Relaxed surfaces of Mn7Cu2Ga3 (Immm)

Miller indices refer to the conventional cell with roughly a = 4.3 Å, b = 12.9 Å, c = 6.0 Å. A slab's termination, or an adsorbate's site, needn't be the most stable one. Unless it was free, the lattice is the bulk crystal's, which may come from another functional.

A (010) slab (4 Cu, 6 Ga and 14 Mn atoms, net moment 40 μB), relaxed in r2SCAN with the first 8 atoms held:
24
Lattice="4.3336 0 0 0 6.0518 0 0 0 25.1955" pbc="T T F"
Cu 0 0 11.506
Ga 0 3.026 11.456
Mn 2.167 1.493 11.56
Mn 2.167 4.559 11.56
Mn 0 1.533 13.636
Mn 0 4.519 13.636
Ga 2.167 0 13.74
Cu 2.167 3.026 13.689
Mn 2.167 1.505 7.038
Mn 2.167 4.547 7.038
Ga 0 3.026 7.17
Cu 0 0 7.368
Ga 2.167 0 9.299
Mn 2.167 3.026 9.317
Mn 0 1.49 9.382
Mn 0 4.562 9.382
Mn 2.167 1.536 15.813
Mn 2.167 4.516 15.813
Mn 0 0 15.879
Ga 0 3.026 15.897
Cu 2.167 3.026 17.827
Ga 2.167 0 18.025
Mn 0 1.521 18.158
Mn 0 4.53 18.158

A (100) slab (10 Cu, 15 Ga and 35 Mn atoms, net moment 98.8 μB), relaxed in r2SCAN with the first 12 atoms held:
60
Lattice="6.0518 0 0 0 12.9913 0 0 0 22.9472" pbc="T T F"
Mn 0 0 11.474
Ga 3.026 0 11.474
Mn 1.533 2.21 11.474
Mn 4.519 2.21 11.474
Cu 0 4.339 11.474
Ga 3.026 4.39 11.474
Mn 1.474 6.496 11.474
Mn 4.578 6.496 11.474
Ga 3.026 8.601 11.474
Cu 0 8.652 11.474
Mn 1.533 10.781 11.474
Mn 4.519 10.781 11.474
Ga 3.026 0 6.931
Mn 1.499 6.496 7.023
Mn 4.553 6.496 7.023
Mn 1.576 2.229 7.124
Mn 4.476 2.229 7.124
Ga 3.026 4.389 7.052
Ga 3.026 8.603 7.052
Mn 1.576 10.762 7.124
Mn 4.476 10.762 7.124
Mn 0 0 7.175
Cu 0 4.35 7.36
Cu 0 8.641 7.36
Ga 0 6.496 9.246
Mn 1.56 0 9.273
Mn 4.492 0 9.273
Ga 0 2.126 9.279
Mn 1.523 4.293 9.342
Mn 4.528 4.293 9.342
Mn 3.026 6.496 9.277
Mn 1.523 8.698 9.342
Mn 4.528 8.698 9.342
Ga 0 10.865 9.279
Cu 3.026 2.137 9.382
Cu 3.026 10.854 9.382
Cu 3.026 2.137 13.565
Mn 1.523 4.293 13.605
Mn 4.528 4.293 13.605
Mn 1.523 8.698 13.605
Mn 4.528 8.698 13.605
Cu 3.026 10.854 13.565
Mn 1.56 0 13.675
Mn 4.492 0 13.675
Ga 0 2.126 13.669
Ga 0 6.496 13.702
Mn 3.026 6.496 13.67
Ga 0 10.865 13.669
Cu 0 4.35 15.587
Cu 0 8.641 15.587
Mn 0 0 15.772
Mn 1.576 2.229 15.824
Mn 4.476 2.229 15.824
Mn 1.576 10.762 15.824
Mn 4.476 10.762 15.824
Ga 3.026 4.389 15.895
Mn 1.499 6.496 15.924
Mn 4.553 6.496 15.924
Ga 3.026 8.603 15.895
Ga 3.026 0 16.016

A (132) slab (10 Cu, 15 Ga and 35 Mn atoms, net moment 99.5 μB), relaxed in r2SCAN with the first 12 atoms held:
60
Lattice="7.4863 0 0 -0.0626 10.5708 0 0 0 22.9638" pbc="T T F"
Mn 1.234 4.482 11.445
Mn 3.786 0.067 11.482
Mn 6.323 0.959 11.49
Ga 1.332 1.829 11.512
Mn 3.786 2.732 11.454
Cu 6.253 3.59 11.478
Ga 3.755 5.352 11.482
Mn 6.276 6.222 11.518
Cu 1.256 7.114 11.486
Mn 3.723 7.972 11.51
Ga 6.177 8.875 11.452
Mn 1.186 9.745 11.474
Ga 1.11 1.917 6.997
Mn 6.309 6.25 7.03
Mn 6.233 0.846 7.127
Mn 3.643 2.624 7.139
Mn 1.358 4.53 7.128
Ga 3.895 5.266 7.095
Mn 3.715 7.929 7.054
Ga 6.238 8.825 7.125
Mn 1.187 9.827 7.11
Mn 6.249 3.55 7.247
Cu 1.213 7.181 7.39
Cu 3.702 10.563 7.404
Mn 2.413 0.965 9.276
Ga 4.994 1.752 9.29
Ga 7.441 5.348 9.266
Mn 2.483 6.183 9.318
Mn 4.989 7.028 9.286
Ga 2.495 8.859 9.281
Mn 4.982 9.701 9.331
Cu 7.463 0.037 9.36
Mn 0.022 2.681 9.382
Cu 2.492 3.574 9.372
Mn 4.989 4.386 9.379
Mn 0.003 7.999 9.396
Cu 0.109 0.097 13.603
Mn 2.527 1.003 13.633
Mn 0.02 2.705 13.567
Mn 5.026 4.521 13.646
Mn 2.52 6.318 13.585
Cu 5.017 7.13 13.592
Mn 0.001 8.023 13.582
Ga 5.015 1.846 13.683
Mn 2.52 3.676 13.678
Ga 0.069 5.357 13.698
Ga 2.516 8.952 13.674
Mn 5.096 9.739 13.688
Cu 3.807 0.141 15.56
Cu 6.296 3.523 15.573
Mn 1.26 7.154 15.716
Ga 1.271 1.879 15.839
Mn 6.151 6.174 15.835
Mn 3.866 8.08 15.824
Mn 1.277 9.858 15.837
Mn 6.322 0.877 15.854
Mn 3.795 2.776 15.91
Mn 1.2 4.454 15.933
Ga 3.615 5.439 15.869
Ga 6.4 8.787 15.967

A (110) slab (6 Cu, 9 Ga and 21 Mn atoms, net moment 59 μB), relaxed in r2SCAN with the first 12 atoms held:
36
Lattice="6.0518 0 0 -3.0259 6.8475 0 0 0 25.939" pbc="T T F"
Cu 0 4.116 11.251
Ga 3.026 4.165 11.267
Mn -1.474 6.162 11.933
Mn 1.474 6.162 11.933
Ga 0 1.312 12.6
Cu 3.026 1.36 12.616
Mn -1.493 3.38 13.29
Mn 1.493 3.38 13.29
Ga 0 5.476 13.989
Mn 3.026 5.476 13.989
Mn 1.533 0.725 14.688
Mn 4.519 0.725 14.688
Ga 3.026 5.519 7.335
Cu 0 5.506 7.443
Mn 1.513 0.767 7.705
Mn 4.539 0.767 7.705
Ga 0 2.813 8.334
Cu 3.026 2.749 8.573
Mn -1.506 4.719 9.224
Mn 1.506 4.719 9.224
Ga 0 6.846 9.825
Mn 3.026 6.82 9.858
Mn 1.518 2.084 10.544
Mn 4.534 2.084 10.544
Cu 0 2.729 15.301
Ga 3.026 2.79 15.409
Mn -1.427 4.799 16.078
Mn 1.427 4.799 16.078
Cu 3.026 0.192 16.724
Ga 3.026 6.832 16.724
Mn 1.455 2.073 17.465
Mn 4.597 2.073 17.465
Mn 3.026 4.178 18.032
Ga 0 4.039 18.402
Mn -1.419 6.205 18.689
Mn 1.419 6.205 18.689
